Relaxed surfaces of SiSe2O6 (Pa-3)

Miller indices refer to the conventional cell with roughly a = 7.5 Å. A slab's termination, or an adsorbate's site, needn't be the most stable one. Unless it was free, the lattice is the bulk crystal's, which may come from another functional.

A (111) slab (72 O, 24 Se and 12 Si atoms), relaxed in r2SCAN+rVV10 with the first 48 atoms held:
108
Lattice="10.6731 0 0 5.3365 9.2431 0 0 0 28.8242" pbc="T T F"
O 11.775 2.461 11.307
O 6.917 7.058 11.307
O 13.327 8.967 11.307
Se 4.52 0.471 11.477
Se 8.005 3.679 11.477
Se 3.484 5.093 11.477
Se 11.489 2.61 12.99
Se 7.189 7.231 12.99
Se 13.341 8.645 12.99
O 4.234 0.62 13.16
O 8.019 3.357 13.16
O 3.756 5.266 13.16
O 6.731 0.467 13.41
O 9.293 0.459 13.387
O 1.088 0.966 13.387
O 2.376 3.18 13.41
O 6.903 5.596 13.41
O 5.629 7.818 13.387
O 9.4 5.41 13.638
O 11.961 5.435 13.638
O 10.659 7.641 13.638
Se 5.337 3.081 14.322
Si 0 0 14.412
Si 5.337 0 14.412
Si 2.668 4.622 14.412
Si 8.005 4.622 14.412
Se 10.673 6.162 14.502
O 5.351 1.602 15.187
O 4.049 3.808 15.187
O 6.61 3.833 15.187
O 10.38 1.425 15.437
O 9.107 3.647 15.414
O 13.634 6.063 15.414
O 14.922 8.277 15.437
O 6.717 8.784 15.437
O 9.278 8.776 15.414
O 12.254 3.977 15.665
O 7.99 5.886 15.665
O 11.775 8.623 15.665
Se 2.668 0.598 15.835
Se 8.821 2.012 15.835
Se 4.52 6.633 15.835
Se 12.525 4.15 17.347
Se 8.005 5.564 17.347
Se 11.489 8.772 17.347
O 2.683 0.276 17.517
O 9.093 2.185 17.517
O 4.234 6.782 17.517
O 6.224 0.589 6.814
O 2.735 3.558 6.814
O 7.051 5.096 6.814
Se 6.897 0.954 8.208
Se 2.714 2.794 8.208
Se 6.399 5.496 8.208
O 11.911 3.653 9.01
O 7.881 6.345 9.01
O 12.227 8.489 9.01
O 5.522 1.579 9.145
O 3.943 3.672 9.145
O 6.545 3.993 9.145
O 10.661 1.513 9.191
O 6.653 8.497 9.191
O 14.706 8.476 9.191
Se 10.673 6.162 9.54
Se 0 0 10.019
Si 5.337 3.081 10.039
Si 10.782 3.041 10.069
Si 7.915 7.628 10.069
Si 13.322 7.817 10.069
O 10.287 4.716 10.412
O 12.118 6.551 10.412
O 9.613 7.219 10.412
O 9.276 2.62 10.9
O 14.439 6.724 10.9
O 8.304 9.143 10.9
O 4.251 2.116 11.163
O 6.715 2.623 11.163
O 5.044 4.504 11.163
O 10.966 4.739 17.661
O 9.295 6.62 17.661
O 11.759 7.127 17.661
O 7.706 0.1 17.924
O 1.57 2.52 17.924
O 6.733 6.624 17.924
O 6.396 2.024 18.412
O 3.891 2.692 18.412
O 5.722 4.527 18.412
Se 0 0 18.805
Si 2.688 1.426 18.755
Si 8.094 1.615 18.755
Si 5.228 6.202 18.755
Si 10.673 6.162 18.786
Se 5.337 3.081 19.284
O 9.357 0.746 19.633
O 1.304 0.767 19.633
O 5.349 7.73 19.633
O 9.465 5.25 19.68
O 12.067 5.572 19.68
O 10.487 7.665 19.68
O 3.782 0.754 19.814
O 8.129 2.899 19.814
O 4.098 5.591 19.814
Se 9.611 3.747 20.616
Se 13.296 6.45 20.616
Se 9.113 8.29 20.616
O 8.959 4.147 22.01
O 13.275 5.685 22.01
O 9.785 8.654 22.01

A (110) slab (48 O, 16 Se and 8 Si atoms), relaxed in r2SCAN+rVV10 with the first 28 atoms held:
72
Lattice="7.547 0 0 0 10.6731 0 0 0 26.6561" pbc="T T F"
Se 5.083 0 11.178
O 2.018 2.654 11.701
Si 3.773 2.668 11.994
Se 6.237 6.153 11.994
O 5.529 7.712 11.98
Si 3.773 8.005 11.994
O 2.018 8.297 12.008
Se 1.31 9.857 11.994
O 5.529 2.683 12.287
Se 2.464 5.337 12.81
O 3.577 4.063 13.082
O 3.556 6.624 13.096
O 7.33 6.439 13.282
O 0.197 9.585 13.267
O 3.556 1.566 13.374
O 3.97 9.093 13.389
O 7.33 1.38 13.56
O 7.35 3.942 13.574
Se 6.237 2.668 13.846
O 1.755 5.322 14.37
O 5.792 10.38 14.648
Si 0 0 14.662
O 1.755 0.293 14.677
Se 2.464 1.852 14.662
Si 0 5.337 14.662
Se 5.083 8.821 14.662
O 5.792 5.351 14.955
Se 1.31 8.005 15.478
O 6.589 8.374 5.975
Se 6.322 8.485 7.528
O 4.045 3.621 8.003
O 3.701 6.802 8.017
O 0.041 9.814 8.025
O 7.368 7.23 8.223
O 6.053 5.109 8.96
O 1.493 5.595 9.121
Se 2.617 7.145 9.136
Se 5.108 3.482 9.18
Si 7.421 5.93 9.227
Si 7.473 10.565 9.431
O 5.84 0.179 9.619
O 0.887 1.132 9.708
Se 1.467 2.874 10.059
O 0.072 3.608 10.389
O 4.066 3.765 10.618
O 3.528 6.878 10.64
O 0.218 9.505 10.693
O 7.388 6.517 10.791
O 4.028 9.374 10.847
O 3.948 1.228 10.928
O 0.175 6.777 15.728
O 0.254 9.303 15.809
O 3.615 1.488 15.865
O 7.301 1.127 16.016
O 0.292 4.24 16.038
O 3.992 9.173 15.963
O 3.845 4.396 16.267
Se 5.241 5.131 16.597
O 4.661 6.873 16.948
O 2.066 7.826 17.037
Si 3.699 8.113 17.226
Si 3.647 2.075 17.429
Se 6.39 0.86 17.52
O 5.267 2.41 17.535
Se 1.335 4.523 17.476
O 2.28 2.896 17.697
O 3.594 0.775 18.433
O 7.475 1.202 18.639
O 3.814 8.864 18.632
O 0.272 4.384 18.653
Se 2.548 10.193 19.128
O 2.816 10.304 20.681

A (100) slab (48 O, 16 Se and 8 Si atoms), relaxed in r2SCAN+rVV10:
72
Lattice="7.547 0 0 0 7.547 0 0 0 29.2566" pbc="T T F"
O 3.165 0.551 6.478
O 0.608 4.325 6.478
Se 2.322 1.559 7.382
Se 1.452 5.333 7.382
O 3.647 2.303 8.391
O 0.127 6.077 8.391
O 1.705 0.431 8.666
O 2.069 4.204 8.666
Si 0.113 0.042 9.117
O 7.3 1.746 9.09
Si 3.66 3.816 9.117
O 4.021 5.52 9.09
O 5.474 3.642 9.234
O 5.846 7.416 9.234
Se 6.177 2.437 10.201
Se 5.144 6.211 10.201
O 3.456 3.514 10.78
O 0.317 7.288 10.78
O 7.342 3.453 10.981
O 3.979 7.227 10.981
Se 2.419 2.327 11.472
Se 1.355 6.101 11.472
O 3.576 1.637 12.52
O 0.197 5.41 12.52
O 1.727 3.409 12.594
O 2.047 7.183 12.594
Si 7.518 3.643 12.735
Si 3.802 7.416 12.735
O 5.545 0.087 12.93
O 5.775 3.861 12.93
O 7.339 1.892 12.955
O 3.981 5.665 12.955
Se 6.249 1.174 14.054
Se 5.071 4.948 14.054
O 3.592 0.082 14.5
O 0.182 3.855 14.5
O 7.365 0.082 14.757
O 3.955 3.855 14.757
Se 2.476 1.174 15.202
Se 1.298 4.948 15.202
O 1.772 0.087 16.327
O 3.566 1.892 16.301
O 2.002 3.861 16.327
O 0.208 5.665 16.301
Si 3.745 3.643 16.522
Si 0.029 7.416 16.522
O 7.35 1.637 16.737
O 5.5 3.409 16.663
O 3.971 5.41 16.737
O 5.82 7.183 16.663
Se 6.192 2.327 17.785
Se 5.128 6.101 17.785
O 3.568 3.453 18.276
O 0.205 7.227 18.276
O 7.23 3.514 18.476
O 4.091 7.288 18.476
Se 2.403 2.437 19.055
Se 1.37 6.211 19.055
O 1.701 3.642 20.022
O 2.073 7.416 20.022
Si 3.887 0.042 20.14
Si 7.434 3.816 20.14
O 3.526 1.746 20.167
O 0.247 5.52 20.167
O 5.478 0.431 20.591
O 5.842 4.204 20.591
O 7.42 2.303 20.866
O 3.9 6.077 20.866
Se 6.095 1.559 21.874
Se 5.225 5.333 21.874
O 6.939 0.551 22.778
O 4.382 4.325 22.778

A (201) slab (96 O, 32 Se and 16 Si atoms), relaxed in r2SCAN+rVV10 with the first 72 atoms held:
144
Lattice="7.547 0 0 0 16.8756 0 0 0 29.1469" pbc="T T F"
O 3.97 1.473 11.334
Se 2.464 5.132 11.456
O 3.97 10.146 11.451
O 2.018 11.707 11.769
O 3.556 15.915 11.837
Si 0 3.375 12.042
O 1.755 3.657 11.963
O 0.217 7.829 12.013
Si 3.773 11.813 12.042
Se 2.464 14.602 11.973
O 5.792 3.093 12.121
Se 5.083 9.023 12.112
O 7.33 15.797 12.072
O 3.991 7.711 12.248
O 5.529 11.919 12.315
Se 5.083 1.618 12.628
O 3.577 13.48 12.633
O 3.577 5.277 12.75
O 7.35 4.848 13.021
Se 1.31 8.507 13.144
O 7.35 13.521 13.139
O 0.217 2.414 13.524
O 1.755 15.082 13.457
Se 1.31 1.102 13.66
Si 3.773 6.75 13.73
O 2.018 7.032 13.651
O 3.556 11.204 13.7
Si 0 15.188 13.73
O 3.991 2.297 13.759
O 5.529 6.468 13.809
Se 6.237 12.399 13.799
O 7.33 11.086 13.935
O 5.792 15.294 14.003
Se 6.237 4.993 14.315
O 0.197 16.855 14.321
O 0.197 8.652 14.438
O 3.97 8.223 14.709
O 3.97 0.02 14.826
Se 2.464 11.882 14.832
O 2.018 1.581 15.144
O 3.556 5.789 15.212
Se 2.464 4.477 15.348
O 1.755 10.407 15.338
Si 3.773 1.688 15.417
O 7.33 5.672 15.447
Si 0 10.125 15.417
O 0.217 14.579 15.388
O 5.792 9.843 15.496
Se 5.083 15.774 15.487
O 3.991 14.462 15.623
O 5.529 1.794 15.69
O 3.577 3.355 16.008
Se 5.083 8.368 16.003
O 3.577 12.027 16.126
O 7.35 11.598 16.396
O 7.35 3.396 16.514
Se 1.31 15.258 16.519
O 1.755 4.957 16.832
O 0.217 9.164 16.899
Se 1.31 7.852 17.035
O 2.018 13.783 17.026
O 3.556 1.079 17.075
Si 0 5.063 17.105
O 3.991 9.047 17.134
Si 3.773 13.5 17.105
Se 6.237 2.273 17.174
O 5.529 13.218 17.184
O 7.33 0.961 17.31
O 5.792 5.169 17.378
O 0.197 6.73 17.696
Se 6.237 11.743 17.69
O 0.197 15.403 17.813
O 5.191 1.513 6.677
O 3.559 14.573 6.913
O 3.787 3.491 7.916
O 3.872 11.513 7.933
Se 2.518 15.292 7.867
O 1.22 13.762 8.014
Se 5.056 1.96 8.19
Se 2.453 7.705 8.222
O 6.021 13.047 8.426
O 2.689 5.919 8.542
O 3.901 8.302 8.501
O 0.194 1.135 8.554
O 3.824 0.889 8.814
Si 3.843 4.786 8.812
O 5.413 5.365 8.874
Si 7.475 13.584 8.921
Se 4.972 11.64 9.078
O 3.367 15.329 9.424
Se 1.212 1.747 9.648
O 7.288 6.868 9.658
O 1.569 8.388 9.67
O 7.272 15.003 9.713
Se 1.424 11.229 10.245
O 0.286 12.49 10.16
Si 3.639 0.001 10.312
O 1.947 0.322 10.375
O 3.612 4.397 10.414
Se 6.209 5.726 10.383
Si 0.038 8.377 10.43
O 4.007 12.404 10.383
O 5.452 16.612 10.388
O 7.308 4.457 10.512
O 5.836 8.561 10.617
O 0.201 10.076 10.737
O 0.142 1.999 11.045
Se 6.125 15.203 11.002
Se 2.352 1.673 18.145
O 3.916 14.877 18.102
O 3.975 6.799 18.41
O 2.063 8.314 18.53
O 3.535 12.418 18.635
Si 3.812 8.499 18.717
O 7.386 12.478 18.733
Si 7.413 -0.001 18.835
O 1.678 0.263 18.759
O 0.233 4.472 18.764
Se 2.435 11.15 18.764
O 5.72 16.553 18.772
Se 5.197 5.646 18.902
O 4.06 4.385 18.987
O 3.499 1.873 19.434
O 5.342 8.488 19.477
O 3.515 10.008 19.489
Se 4.985 15.128 19.498
O 7.14 1.546 19.723
Se 1.199 5.235 20.069
Si 3.702 3.292 20.226
O 1.639 11.511 20.273
Si 0.069 12.09 20.335
O 0.05 15.987 20.333
O 0.128 8.573 20.645
O 6.462 10.956 20.605
O 3.967 15.74 20.593
O 2.247 3.829 20.721
Se 6.227 9.171 20.925
Se 1.282 14.916 20.957
O 4.993 3.114 21.133
O 0.098 5.363 21.214
O 0.014 13.384 21.231
Se 6.291 1.584 21.28
O 7.333 2.303 22.234
O 1.418 15.363 22.469
